Relaxed point defects in LiBiTe2 (R-3m)

Each is one defect in a periodic cell, named by the atoms that it adds and removes. Nearby atoms may have rearranged, and its site needn't be the most stable one. Unless it was free, the lattice is the bulk crystal's, which may come from another functional.

One Bi vacancy (Bi15Li16Te32), relaxed in r2SCAN+rVV10:
63
Lattice="8.743 -5.0477 -7.0785 0 10.0955 -7.0785 17.4859 10.0955 -7.0785" pbc="T T T"
Bi 24.027 13.866 -17.674
Te 21.788 7.581 -15.877
Te 19.594 11.311 -15.93
Te 13.083 7.512 -15.817
Te 17.503 15.153 -15.832
Te 15.193 11.526 -15.68
Li 21.572 12.431 -14.369
Li 15.315 8.823 -14.223
Li 23.999 8.811 -14.201
Li 13.117 4.998 -14.113
Li 19.766 8.878 -14.064
Li 17.57 12.652 -14.097
Te 10.911 6.277 -12.467
Te 24.026 6.297 -12.483
Te 15.304 6.368 -12.533
Te 19.623 6.359 -12.545
Te 13.078 10.1 -12.501
Te 17.458 10.088 -12.521
Te 21.828 10.054 -12.499
Te 15.365 13.901 -12.462
Te 17.499 17.652 -12.468
Bi 10.923 11.466 -10.796
Bi 15.283 11.367 -10.651
Bi 8.745 0.004 -10.615
Bi 19.591 3.647 -10.618
Bi 15.356 3.707 -10.594
Bi 10.946 3.776 -10.585
Bi 21.812 7.493 -10.618
Bi 8.755 7.558 -10.6
Bi 13.117 7.576 -10.621
Bi 17.481 7.55 -10.64
Bi 19.654 11.361 -10.635
Bi 13.018 15.153 -10.642
Bi 13.211 0.05 -10.439
Te 8.508 13.251 -9.44
Te 8.723 -2.556 -8.768
Te 13.099 5.114 -8.773
Te 2.183 8.812 -8.752
Te 15.28 8.838 -8.767
Te 10.884 8.901 -8.793
Te 10.951 1.232 -8.734
Te 6.605 1.295 -8.703
Te 4.438 5.03 -8.691
Te 8.75 5.02 -8.714
Te 6.536 8.787 -8.736
Li 6.548 6.414 -7.171
Li 10.898 -1.316 -7.078
Li 13.136 2.562 -7.078
Li 2.19 6.301 -7.071
Li 15.301 6.311 -7.078
Li 10.915 6.398 -7.139
Li 13.104 10.095 -7.086
Li 17.476 10.078 -7.078
Li 8.726 2.532 -7.013
Li 8.723 9.754 -6.867
Te 11.128 3.778 -5.556
Te 8.707 -0.057 -5.419
Te 2.266 3.781 -5.364
Te 4.414 7.516 -5.359
Te 13.114 7.591 -5.404
Te 8.741 7.481 -5.306
Te 7.222 3.898 -4.717
Bi 6.485 1.136 -3.539
